Relaxed structures: P4/mmm TiAl(101) on R3m Sb2TeSe2(0001)

8 cells of TiAl(101) on 7 of Sb2TeSe2(0001), with [010] along [41-50]; the film is strained by −3.0% and −4.5% in the plane and +1.5% along its normal. The learned potential PET-MAD placed the film on the substrate, for up to three pairs of terminations. DFT then relaxed up to 6 Å on each side of the interface, with the rest of the substrate held and the rest of the film rigid, and the same atoms of each slab alone.

The interface (40 Al, 42 Sb, 42 Se, 21 Te and 40 Ti atoms), relaxed in r2SCAN+rVV10:
185
Lattice="-2.0567 10.6871 0 -8.227 -7.1247 0 0 0 53.76" pbc="T T F"
Se -8.222 -4.75 7.436
Se -6.165 -1.188 7.436
Se -2.052 -1.188 7.436
Se -8.222 2.375 7.436
Se -4.108 2.375 7.436
Se -6.165 5.937 7.436
Se -2.052 5.937 7.436
Sb -6.168 -3.563 8.932
Sb -8.225 0 8.932
Sb -4.111 0 8.932
Sb -10.281 3.562 8.932
Sb -6.168 3.562 8.932
Sb -2.054 3.562 8.932
Sb -4.111 7.124 8.932
Se -8.221 -2.372 10.763
Se -4.108 -2.373 10.763
Se -6.165 1.19 10.763
Se -2.051 1.19 10.763
Se -8.221 4.752 10.763
Se -4.108 4.752 10.763
Se -2.051 8.315 10.763
Sb -8.227 -4.75 12.611
Sb -6.17 -1.188 12.611
Sb -2.057 -1.188 12.611
Sb -8.227 2.375 12.611
Sb -4.114 2.375 12.611
Sb -6.17 5.937 12.611
Sb -2.057 5.937 12.611
Te -6.17 -3.562 14.381
Te -8.227 0 14.381
Te -4.114 0 14.381
Te 0 0 14.381
Te -6.17 3.562 14.381
Te -2.057 3.562 14.381
Te -4.114 7.125 14.381
Se -8.227 -2.375 17.369
Se -4.114 -2.375 17.369
Se -6.17 1.187 17.369
Se -2.057 1.188 17.369
Se -8.227 4.75 17.369
Se -4.114 4.75 17.369
Se -2.057 8.312 17.369
Sb -8.227 -4.75 18.876
Sb -6.17 -1.188 18.876
Sb -2.057 -1.188 18.876
Sb -8.227 2.375 18.876
Sb -4.114 2.375 18.876
Sb -6.17 5.937 18.876
Sb -2.057 5.937 18.876
Se -6.17 -3.562 20.682
Se -8.227 0 20.682
Se -4.114 0 20.682
Se 0 0 20.682
Se -6.17 3.562 20.682
Se -2.057 3.562 20.682
Se -4.114 7.125 20.682
Sb -8.227 -2.375 22.53
Sb -4.114 -2.375 22.53
Sb -6.17 1.187 22.53
Sb -2.057 1.188 22.53
Sb -8.227 4.75 22.53
Sb -4.114 4.75 22.53
Sb -2.057 8.312 22.53
Te -8.227 -4.75 24.3
Te -6.17 -1.188 24.3
Te -2.057 -1.188 24.3
Te -8.227 2.375 24.3
Te -4.114 2.375 24.3
Te -6.17 5.937 24.3
Te -2.057 5.937 24.3
Se -6.17 -3.562 27.288
Se -8.227 0 27.288
Se -4.114 0 27.288
Se 0 0 27.288
Se -6.17 3.562 27.288
Se -2.057 3.562 27.288
Se -4.114 7.125 27.288
Sb -8.227 -2.375 28.795
Sb -4.114 -2.375 28.795
Sb -6.17 1.187 28.795
Sb -2.057 1.188 28.795
Sb -8.227 4.75 28.795
Sb -4.114 4.75 28.795
Sb -2.057 8.312 28.795
Se -8.334 -4.699 30.573
Se -1.993 -1.118 30.627
Se -4.129 2.309 30.642
Se -6.248 5.902 30.615
Se -6.038 -1.172 30.72
Se -8.228 2.336 30.696
Se -2.011 5.933 30.707
Sb -2.014 3.634 32.347
Sb -4.087 0.045 32.404
Sb -6.128 3.629 32.414
Sb -8.239 0.051 32.536
Sb -10.199 3.602 32.48
Sb -6.152 -3.609 32.581
Sb -4.21 7.204 32.625
Te -2.087 8.344 34.327
Te -8.396 -2.409 34.445
Te -6.055 1.12 34.427
Te -1.824 1.286 34.433
Te -8.066 4.742 34.438
Te -4.198 4.848 34.39
Te -4.252 -2.32 34.463
Ti -6.059 4.851 36.714
Ti -0.407 0.397 36.793
Ti -0.949 3.041 36.772
Ti -5.054 -0.516 36.854
Al -8.153 3.032 36.946
Ti -1.446 5.708 36.87
Al -4.021 6.633 36.946
Al -6.605 -4.918 36.994
Ti -4.508 -3.178 37.034
Al -7.07 -2.306 37.006
Al -2.462 -1.389 36.951
Al -7.681 0.358 36.96
Al -3.065 1.254 36.979
Ti -5.602 2.148 36.986
Al -3.514 3.902 36.992
Ti -1.975 8.403 37.028
Al -8.108 -5.258 39.213
Al -8.626 -2.6 39.208
Ti -1.943 0.089 39.248
Al -5.033 3.646 39.238
Ti -7.586 4.54 39.206
Al -5.532 6.293 39.247
Ti -6.055 -3.477 39.339
Al -4.001 -1.673 39.251
Ti -6.578 -0.81 39.27
Al -9.155 0.064 39.263
Al -4.526 0.973 39.259
Ti -7.134 1.851 39.288
Ti -2.463 2.743 39.257
Al -9.664 2.781 39.252
Ti -2.97 5.417 39.257
Ti -3.529 8.094 39.309
Ti -7.588 -3.773 41.596
Al -5.531 -1.992 41.596
Ti -8.102 -1.101 41.596
Ti -3.474 -0.211 41.596
Al -6.045 0.68 41.596
Ti -8.616 1.571 41.596
Al -1.418 1.571 41.596
Ti -3.989 2.461 41.596
Al -6.56 3.352 41.596
Ti -9.13 4.242 41.596
Al -1.932 4.242 41.596
Ti -4.503 5.133 41.596
Al -7.074 6.024 41.596
Al -2.446 6.914 41.596
Ti -5.017 7.805 41.596
Al -2.96 9.586 41.596
Al -6.56 -4.958 43.934
Ti -4.502 -3.177 43.918
Al -7.074 -2.286 43.934
Al -2.446 -1.395 43.934
Ti -5.016 -0.505 43.918
Al -7.588 0.386 43.934
Ti -0.389 0.386 43.918
Al -2.96 1.277 43.934
Ti -5.53 2.167 43.918
Al -8.102 3.058 43.934
Ti -0.903 3.057 43.918
Al -3.474 3.948 43.934
Ti -6.045 4.839 43.918
Ti -1.417 5.729 43.918
Al -3.989 6.62 43.934
Ti -1.931 8.401 43.918
Ti -6.06 -3.475 46.229
Ti -6.574 -0.803 46.229
Ti -1.946 0.088 46.229
Ti -7.088 1.869 46.229
Ti -2.461 2.759 46.229
Ti -7.603 4.54 46.229
Ti -2.975 5.431 46.229
Ti -3.489 8.103 46.229
Al -8.101 -5.252 46.38
Al -8.615 -2.581 46.38
Al -3.987 -1.69 46.38
Al -9.129 0.091 46.38
Al -4.502 0.982 46.38
Al -9.643 2.763 46.38
Al -5.016 3.654 46.38
Al -5.53 6.325 46.38

The strained slab of P4/mmm TiAl(101) alone (40 Al and 40 Ti atoms), relaxed in r2SCAN+rVV10:
80
Lattice="-2.0567 10.6871 0 -8.227 -7.1247 0 0 0 23.04" pbc="T T F"
Al -6.593 -4.971 6.755
Al -7.108 -2.298 6.755
Al -2.48 -1.408 6.754
Al -7.622 0.373 6.754
Al -2.993 1.263 6.754
Al -8.135 3.044 6.754
Al -3.509 3.935 6.754
Al -4.023 6.607 6.755
Ti -4.528 -3.186 6.923
Ti -5.042 -0.515 6.923
Ti -0.414 0.375 6.923
Ti -5.555 2.155 6.923
Ti -0.929 3.047 6.923
Ti -6.071 4.828 6.923
Ti -1.443 5.719 6.923
Ti -1.957 8.39 6.923
Al -8.124 -5.263 9.19
Ti -6.08 -3.485 9.189
Al -8.638 -2.591 9.191
Al -4.011 -1.701 9.191
Ti -6.594 -0.813 9.189
Al -9.152 0.08 9.191
Ti -1.966 0.077 9.189
Al -4.524 0.971 9.191
Ti -7.108 1.858 9.189
Ti -2.48 2.749 9.189
Al -9.666 2.752 9.191
Al -5.039 3.643 9.19
Ti -7.622 4.53 9.189
Ti -2.995 5.421 9.189
Al -5.553 6.315 9.19
Ti -3.509 8.092 9.189
Ti -7.602 -3.773 11.524
Al -5.545 -1.992 11.524
Ti -8.116 -1.102 11.524
Ti -3.488 -0.211 11.524
Al -6.059 0.679 11.524
Ti -8.63 1.57 11.524
Al -1.431 1.57 11.524
Ti -4.002 2.461 11.524
Al -6.573 3.351 11.524
Ti -9.144 4.242 11.524
Al -1.946 4.242 11.524
Ti -4.516 5.132 11.524
Al -7.087 6.023 11.524
Al -2.46 6.914 11.524
Ti -5.031 7.804 11.524
Al -2.974 9.585 11.524
Ti -4.516 -3.178 13.847
Ti -5.03 -0.506 13.847
Ti -0.402 0.385 13.847
Ti -5.544 2.166 13.847
Ti -0.916 3.057 13.847
Ti -6.058 4.838 13.847
Ti -1.431 5.728 13.847
Ti -1.945 8.4 13.847
Al -6.573 -4.958 13.863
Al -7.087 -2.287 13.863
Al -2.46 -1.396 13.863
Al -7.602 0.385 13.863
Al -2.974 1.276 13.863
Al -8.116 3.057 13.863
Al -3.488 3.948 13.863
Al -4.002 6.619 13.863
Ti -6.074 -3.476 16.158
Ti -6.588 -0.804 16.158
Ti -1.96 0.087 16.158
Ti -7.102 1.868 16.158
Ti -2.474 2.759 16.158
Ti -7.616 4.54 16.158
Ti -2.989 5.43 16.158
Ti -3.503 8.102 16.158
Al -8.114 -5.253 16.309
Al -8.629 -2.581 16.309
Al -4.001 -1.691 16.309
Al -9.143 0.091 16.309
Al -4.515 0.981 16.309
Al -9.657 2.762 16.309
Al -5.029 3.653 16.309
Al -5.543 6.325 16.309
